Relaxed surfaces of Co2Ca3O6 (R-3c)

Miller indices refer to the conventional cell with roughly a = 9.1 Å, c = 10.3 Å. A slab's termination, or an adsorbate's site, needn't be the most stable one. Unless it was free, the lattice is the bulk crystal's, which may come from another functional.

A (11-20) slab (24 Ca, 16 Co and 48 O atoms, net moment 24 μB), relaxed in r2SCAN:
88
Lattice="6.2921 0 0 1.1524 17.2047 0 0 0 22.8984" pbc="T T F"
Ca 5.459 0.512 6.548
Ca 4.25 3.739 6.522
O 6.037 5.474 6.52
O 4.249 7.464 6.505
Ca 6.036 9.114 6.55
Ca 4.827 12.342 6.521
O 6.614 14.077 6.519
O 4.825 16.066 6.504
Ca 1.976 6.447 6.941
Ca 2.552 15.049 6.94
O 3.473 1.668 7.016
O 6.225 2.633 6.994
O 4.049 10.271 7.018
O 6.802 11.236 6.994
O 1.244 0.09 7.324
O 2.186 4.196 7.297
O 1.822 8.693 7.323
O 2.763 12.798 7.297
Co 1.696 2.13 7.737
Co 2.273 10.733 7.737
Co 5.02 6.366 7.769
Co 5.598 14.969 7.769
Co 3.082 0.004 7.905
Co 0.366 4.309 7.894
Co 3.659 8.606 7.906
Co 0.942 12.911 7.894
O 4.859 4.515 8.556
O 5.452 8.477 8.585
O 5.435 13.119 8.555
O 6.028 17.078 8.583
O 3.401 6.949 8.799
O 3.976 15.552 8.8
O 0.727 5.901 8.856
O 1.302 14.504 8.855
Ca 4.866 2.157 9.25
O 0.826 3.202 9.342
Ca 5.442 10.76 9.251
O 1.402 11.805 9.343
O 2.592 1.06 9.379
O 3.166 9.661 9.379
Ca 1.213 8.019 9.645
Ca 1.789 16.621 9.645
Ca 2.747 4.851 9.654
Ca 3.323 13.454 9.653
Ca 4.402 8.053 10.747
Ca 4.979 16.656 10.746
Ca 5.936 4.886 10.755
Ca 6.513 13.488 10.754
O 3.984 3.242 11.021
O 4.559 11.847 11.019
O 5.748 1.098 11.053
Ca 1.707 2.145 11.149
O 6.323 9.702 11.057
Ca 2.284 10.748 11.15
O 6.425 7.003 11.544
O 7 15.605 11.542
O 3.75 5.955 11.598
O 4.326 14.558 11.599
O 1.698 4.428 11.815
O 2.291 8.39 11.844
O 2.274 13.03 11.815
O 2.867 16.992 11.843
Co 3.491 4.298 12.493
Co 6.784 8.596 12.506
Co 4.067 12.901 12.493
Co 7.36 17.198 12.503
Co 2.127 6.538 12.629
Co 2.706 15.141 12.63
Co 4.875 2.171 12.662
Co 5.454 10.774 12.663
O 4.387 0.107 13.099
O 5.328 4.212 13.076
O 4.964 8.708 13.102
O 5.905 12.814 13.075
O 0.348 1.67 13.402
O 3.1 2.635 13.382
O 0.925 10.271 13.406
O 3.677 11.236 13.379
Ca 5.173 6.458 13.46
Ca 5.751 15.06 13.458
Ca 2.322 0.564 13.878
Ca 1.113 3.791 13.85
O 2.899 5.441 13.893
O 1.113 7.43 13.879
Ca 2.9 9.165 13.879
Ca 1.691 12.392 13.85
O 3.476 14.043 13.894
O 1.689 16.033 13.878

A (11-20) slab with H added as an adsorbate (24 Ca, 16 Co, 1 H and 48 O atoms, net moment 27 μB), relaxed in r2SCAN with the first 30 atoms held:
89
Lattice="6.2921 0 0 1.1524 17.2047 0 0 0 22.8984" pbc="T T F"
Ca 5.459 0.512 6.548
Ca 4.25 3.739 6.522
O 6.037 5.474 6.52
O 4.249 7.464 6.505
Ca 6.036 9.114 6.55
Ca 4.827 12.342 6.521
O 6.614 14.077 6.519
O 4.825 16.066 6.504
Ca 1.976 6.447 6.941
Ca 2.552 15.049 6.94
O 3.473 1.668 7.016
O 6.225 2.633 6.994
O 4.049 10.271 7.018
O 6.802 11.236 6.994
O 1.244 0.09 7.324
O 2.186 4.196 7.297
O 1.822 8.693 7.323
O 2.763 12.798 7.297
Co 1.696 2.13 7.737
Co 2.273 10.733 7.737
Co 5.02 6.366 7.769
Co 5.598 14.969 7.769
Co 3.082 0.004 7.905
Co 0.366 4.309 7.894
Co 3.659 8.606 7.906
Co 0.942 12.911 7.894
O 4.859 4.515 8.556
O 5.452 8.477 8.585
O 5.435 13.119 8.555
O 6.028 17.078 8.583
O 3.397 6.954 8.795
O 0.721 5.91 8.866
O 1.287 14.492 8.867
O 3.896 15.594 8.858
Ca 4.876 2.154 9.252
O 0.824 3.2 9.336
Ca 5.447 10.762 9.259
O 1.403 11.798 9.342
O 2.598 1.083 9.363
O 3.169 9.646 9.398
Ca 2.76 4.825 9.619
Ca 1.22 8.041 9.63
Ca 3.32 13.473 9.66
Ca 1.801 16.62 9.653
Ca 4.42 8.057 10.749
Ca 5.923 4.872 10.754
Ca 6.512 13.502 10.77
Ca 4.979 16.678 10.757
O 5.758 1.094 11.04
O 3.991 3.222 11.024
O 6.352 9.644 11.041
O 4.567 11.85 11.04
Ca 1.698 2.146 11.153
Ca 2.28 10.753 11.162
O 3.865 5.912 11.475
O 4.321 14.571 11.609
O 6.998 15.613 11.552
O 6.502 6.974 11.689
O 1.71 4.418 11.775
O 2.271 13.037 11.814
O 2.875 17.006 11.849
O 2.298 8.424 11.939
Co 2.077 6.456 12.309
Co 6.215 0.012 12.505
Co 3.502 4.319 12.468
Co 4.06 12.924 12.508
Co 6.77 8.65 12.565
Co 2.714 15.174 12.641
Co 4.876 2.2 12.665
Co 5.42 10.824 12.668
O 4.388 0.138 13.103
O 5.33 4.242 13.081
O 4.943 8.752 13.101
O 5.89 12.86 13.095
O 0.36 1.7 13.387
O 3.091 2.684 13.398
O 0.889 10.333 13.403
O 3.652 11.272 13.415
Ca 5.06 6.44 13.477
Ca 5.751 15.104 13.468
Ca 1.138 3.843 13.845
O 2.88 5.531 13.834
Ca 2.325 0.611 13.882
Ca 2.901 9.201 13.908
Ca 1.674 12.441 13.855
O 3.468 14.062 13.902
O 1.696 16.058 13.888
O 0.857 7.761 14.294
H 6.625 8.387 14.814

A (11-20) slab with H added as an adsorbate (24 Ca, 16 Co, 1 H and 48 O atoms, net moment 23 μB), relaxed in r2SCAN with the first 30 atoms held:
89
Lattice="6.2921 0 0 1.1524 17.2047 0 0 0 22.8984" pbc="T T F"
Ca 5.459 0.512 6.548
Ca 4.25 3.739 6.522
O 6.037 5.474 6.52
O 4.249 7.464 6.505
Ca 6.036 9.114 6.55
Ca 4.827 12.342 6.521
O 6.614 14.077 6.519
O 4.825 16.066 6.504
Ca 1.976 6.447 6.941
Ca 2.552 15.049 6.94
O 3.473 1.668 7.016
O 6.225 2.633 6.994
O 4.049 10.271 7.018
O 6.802 11.236 6.994
O 1.244 0.09 7.324
O 2.186 4.196 7.297
O 1.822 8.693 7.323
O 2.763 12.798 7.297
Co 1.696 2.13 7.737
Co 2.273 10.733 7.737
Co 5.02 6.366 7.769
Co 5.598 14.969 7.769
Co 3.082 0.004 7.905
Co 0.366 4.309 7.894
Co 3.659 8.606 7.906
Co 0.942 12.911 7.894
O 4.859 4.515 8.556
O 5.452 8.477 8.585
O 5.435 13.119 8.555
O 6.028 17.078 8.583
O 3.399 6.951 8.798
O 3.978 15.551 8.805
O 0.716 5.906 8.853
O 1.303 14.507 8.858
Ca 5.436 10.754 9.245
Ca 4.873 2.158 9.253
O 0.819 3.194 9.34
O 1.399 11.808 9.35
O 2.598 1.036 9.39
O 3.162 9.657 9.381
Ca 2.729 4.867 9.64
Ca 1.201 8.018 9.646
Ca 3.325 13.447 9.646
Ca 1.801 16.624 9.649
Ca 5.899 4.886 10.743
Ca 4.384 8.05 10.748
Ca 6.517 13.475 10.743
Ca 4.982 16.631 10.753
O 3.916 3.286 10.951
O 4.543 11.834 11.001
Ca 1.77 2.165 11.112
O 6.31 9.7 11.064
Ca 2.286 10.742 11.148
O 5.794 1.13 11.163
O 6.395 7.002 11.541
O 7.009 15.619 11.526
O 3.717 5.964 11.604
O 4.355 14.536 11.597
O 1.629 4.461 11.801
O 2.266 8.388 11.848
O 2.282 13.044 11.825
O 2.898 16.979 11.901
Co 4.785 2.176 12.511
Co 3.407 4.306 12.471
Co 6.758 8.585 12.513
Co 4.078 12.874 12.485
Co 2.083 6.535 12.628
Co 2.741 15.099 12.645
Co 7.389 17.12 12.564
Co 5.457 10.746 12.66
O 5.265 4.14 13.071
O 4.943 8.683 13.106
O 5.918 12.765 13.053
O 4.445 0.052 13.2
O 2.91 2.598 13.299
Ca 5.127 6.42 13.443
O 0.916 10.25 13.426
O 3.67 11.213 13.364
Ca 5.76 14.992 13.46
Ca 2.425 0.519 13.913
O 0.292 1.498 13.882
Ca 1.076 3.818 13.856
O 2.845 5.425 13.894
O 1.072 7.416 13.882
Ca 2.886 9.145 13.879
Ca 1.704 12.367 13.852
O 3.52 14.003 13.905
O 1.689 15.922 13.897
H 5.901 1.138 14.463

A (11-20) slab with H added as an adsorbate (24 Ca, 16 Co, 1 H and 48 O atoms, net moment 23 μB), relaxed in r2SCAN with the first 30 atoms held:
89
Lattice="6.2921 0 0 1.1524 17.2047 0 0 0 22.8984" pbc="T T F"
Ca 5.459 0.512 6.548
Ca 4.25 3.739 6.522
O 6.037 5.474 6.52
O 4.249 7.464 6.505
Ca 6.036 9.114 6.55
Ca 4.827 12.342 6.521
O 6.614 14.077 6.519
O 4.825 16.066 6.504
Ca 1.976 6.447 6.941
Ca 2.552 15.049 6.94
O 3.473 1.668 7.016
O 6.225 2.633 6.994
O 4.049 10.271 7.018
O 6.802 11.236 6.994
O 1.244 0.09 7.324
O 2.186 4.196 7.297
O 1.822 8.693 7.323
O 2.763 12.798 7.297
Co 1.696 2.13 7.737
Co 2.273 10.733 7.737
Co 5.02 6.366 7.769
Co 5.598 14.969 7.769
Co 3.082 0.004 7.905
Co 0.366 4.309 7.894
Co 3.659 8.606 7.906
Co 0.942 12.911 7.894
O 4.859 4.515 8.556
O 5.452 8.477 8.585
O 5.435 13.119 8.555
O 6.028 17.078 8.583
O 3.402 6.946 8.804
O 3.98 15.552 8.8
O 0.727 5.9 8.866
O 1.305 14.501 8.852
Ca 5.444 10.766 9.248
Ca 4.861 2.153 9.262
O 1.405 11.812 9.346
O 2.604 1.073 9.371
O 0.82 3.222 9.35
O 3.168 9.663 9.38
Ca 1.212 8.029 9.641
Ca 1.809 16.613 9.633
Ca 2.74 4.847 9.668
Ca 3.334 13.459 9.653
Ca 4.398 8.069 10.74
Ca 5.017 16.659 10.739
Ca 5.942 4.903 10.774
Ca 6.526 13.491 10.753
O 5.821 1.039 10.976
O 6.33 9.712 11.042
O 4.568 11.846 11.031
Ca 1.655 2.131 11.109
O 3.964 3.211 11.139
Ca 2.285 10.761 11.146
O 3.717 5.951 11.605
O 6.417 7.016 11.553
O 4.368 14.551 11.593
O 7.038 15.59 11.55
O 2.287 8.412 11.846
O 2.301 13.049 11.825
O 2.933 16.964 11.827
O 1.677 4.408 11.871
Co 4.995 2.174 12.534
Co 6.78 8.626 12.5
Co 4.094 12.91 12.504
Co 1.151 17.187 12.476
Co 3.466 4.369 12.567
Co 2.094 6.577 12.644
Co 2.738 15.127 12.626
Co 5.452 10.804 12.659
O 4.443 0.174 13.084
O 4.955 8.751 13.086
O 5.926 12.836 13.081
O 5.277 4.275 13.184
O 0.535 1.704 13.313
O 0.929 10.298 13.39
O 3.682 11.261 13.405
Ca 5.794 15.098 13.446
Ca 5.158 6.525 13.473
Ca 2.357 0.524 13.884
O 3.155 2.802 13.868
Ca 1.026 3.836 13.889
O 2.884 5.531 13.929
O 1.091 7.477 13.889
Ca 2.894 9.196 13.879
Ca 1.705 12.414 13.856
O 3.518 14.054 13.903
O 1.744 16.048 13.878
H 3.814 3.174 14.468

A (11-20) slab with H added as an adsorbate (24 Ca, 16 Co, 1 H and 48 O atoms, net moment 25 μB), relaxed in r2SCAN with the first 30 atoms held:
89
Lattice="6.2921 0 0 1.1524 17.2047 0 0 0 22.8984" pbc="T T F"
Ca 5.459 0.512 6.548
Ca 4.25 3.739 6.522
O 6.037 5.474 6.52
O 4.249 7.464 6.505
Ca 6.036 9.114 6.55
Ca 4.827 12.342 6.521
O 6.614 14.077 6.519
O 4.825 16.066 6.504
Ca 1.976 6.447 6.941
Ca 2.552 15.049 6.94
O 3.473 1.668 7.016
O 6.225 2.633 6.994
O 4.049 10.271 7.018
O 6.802 11.236 6.994
O 1.244 0.09 7.324
O 2.186 4.196 7.297
O 1.822 8.693 7.323
O 2.763 12.798 7.297
Co 1.696 2.13 7.737
Co 2.273 10.733 7.737
Co 5.02 6.366 7.769
Co 5.598 14.969 7.769
Co 3.082 0.004 7.905
Co 0.366 4.309 7.894
Co 3.659 8.606 7.906
Co 0.942 12.911 7.894
O 4.859 4.515 8.556
O 5.452 8.477 8.585
O 5.435 13.119 8.555
O 6.028 17.078 8.583
O 3.398 6.954 8.794
O 3.982 15.55 8.798
O 0.722 5.91 8.866
O 1.305 14.503 8.856
Ca 4.874 2.149 9.249
O 0.827 3.197 9.334
Ca 5.45 10.761 9.259
O 1.402 11.803 9.345
O 2.591 1.06 9.376
O 3.168 9.648 9.396
Ca 2.761 4.825 9.62
Ca 1.221 8.04 9.631
Ca 1.791 16.627 9.65
Ca 3.324 13.459 9.654
Ca 5.923 4.872 10.753
Ca 4.417 8.058 10.751
Ca 6.515 13.509 10.76
Ca 4.988 16.677 10.753
O 5.762 1.092 11.037
O 3.993 3.222 11.023
O 6.354 9.645 11.038
O 4.569 11.847 11.038
Ca 1.7 2.144 11.152
Ca 2.279 10.753 11.161
O 3.866 5.912 11.476
O 7 15.614 11.548
O 4.32 14.572 11.6
O 6.501 6.976 11.687
O 1.711 4.418 11.774
O 2.273 13.038 11.812
O 2.877 17.002 11.847
O 2.299 8.424 11.939
Co 2.074 6.455 12.308
Co 6.217 0.011 12.503
Co 3.502 4.318 12.468
Co 4.061 12.925 12.503
Co 6.77 8.651 12.563
Co 2.714 15.173 12.637
Co 4.875 2.202 12.663
Co 5.418 10.826 12.667
O 4.39 0.137 13.099
O 5.33 4.243 13.081
O 4.943 8.753 13.101
O 5.891 12.861 13.089
O 0.362 1.699 13.384
O 3.091 2.685 13.398
O 0.888 10.335 13.402
O 3.653 11.275 13.414
Ca 5.056 6.442 13.477
Ca 5.751 15.104 13.464
Ca 1.139 3.841 13.845
O 2.879 5.53 13.833
Ca 2.327 0.61 13.88
Ca 2.902 9.204 13.907
Ca 1.675 12.444 13.852
O 3.471 14.064 13.897
O 1.697 16.056 13.885
O 0.854 7.765 14.297
H 6.619 8.396 14.805

A (11-20) slab (24 Ca, 16 Co and 48 O atoms, net moment 26 μB), relaxed in r2SCAN with the first 30 atoms held:
88
Lattice="6.2921 0 0 1.1524 17.2047 0 0 0 22.8984" pbc="T T F"
Ca 5.459 0.512 6.548
Ca 4.25 3.739 6.522
O 6.037 5.474 6.52
O 4.249 7.464 6.505
Ca 6.036 9.114 6.55
Ca 4.827 12.342 6.521
O 6.614 14.077 6.519
O 4.825 16.066 6.504
Ca 1.976 6.447 6.941
Ca 2.552 15.049 6.94
O 3.473 1.668 7.016
O 6.225 2.633 6.994
O 4.049 10.271 7.018
O 6.802 11.236 6.994
O 1.244 0.09 7.324
O 2.186 4.196 7.297
O 1.822 8.693 7.323
O 2.763 12.798 7.297
Co 1.696 2.13 7.737
Co 2.273 10.733 7.737
Co 5.02 6.366 7.769
Co 5.598 14.969 7.769
Co 3.082 0.004 7.905
Co 0.366 4.309 7.894
Co 3.659 8.606 7.906
Co 0.942 12.911 7.894
O 4.859 4.515 8.556
O 5.452 8.477 8.585
O 5.435 13.119 8.555
O 6.028 17.078 8.583
O 3.398 6.95 8.793
O 3.977 15.552 8.801
O 0.724 5.904 8.852
O 1.303 14.504 8.857
Ca 4.861 2.155 9.251
Ca 5.441 10.756 9.253
O 1.404 11.806 9.344
O 2.588 1.062 9.379
O 0.827 3.212 9.354
O 3.167 9.659 9.38
Ca 2.755 4.859 9.641
Ca 1.217 8.031 9.635
Ca 1.79 16.624 9.645
Ca 3.323 13.45 9.655
Ca 5.91 4.888 10.743
Ca 4.976 16.655 10.748
Ca 4.399 8.039 10.75
Ca 6.514 13.484 10.758
O 3.955 3.23 11.019
O 6.34 9.689 11.041
O 4.563 11.837 11.03
O 5.747 1.103 11.057
Ca 1.71 2.156 11.154
Ca 2.284 10.738 11.157
O 3.836 5.918 11.527
O 6.456 6.992 11.54
O 7.006 15.608 11.548
O 4.326 14.553 11.601
O 1.702 4.513 11.847
O 2.275 13.03 11.819
O 2.869 17.002 11.842
O 2.301 8.385 11.858
Co 6.21 -0.001 12.507
Co 3.509 4.326 12.484
Co 6.788 8.582 12.5
Co 4.067 12.896 12.501
Co 2.001 6.46 12.577
Co 2.696 15.134 12.629
Co 4.879 2.173 12.661
Co 5.434 10.758 12.659
O 4.39 0.109 13.102
O 5.344 4.197 13.055
O 4.954 8.711 13.066
O 5.902 12.817 13.081
O 0.353 1.676 13.405
O 3.097 2.648 13.38
O 0.91 10.265 13.392
O 3.669 11.227 13.389
Ca 5.146 6.456 13.473
Ca 5.748 15.059 13.461
Ca 2.328 0.565 13.876
Ca 1.137 3.791 13.885
O 2.959 5.448 13.921
O 1.043 7.458 13.936
Ca 2.87 9.129 13.891
Ca 1.682 12.379 13.851
O 3.471 14.043 13.895
O 1.691 16.037 13.878
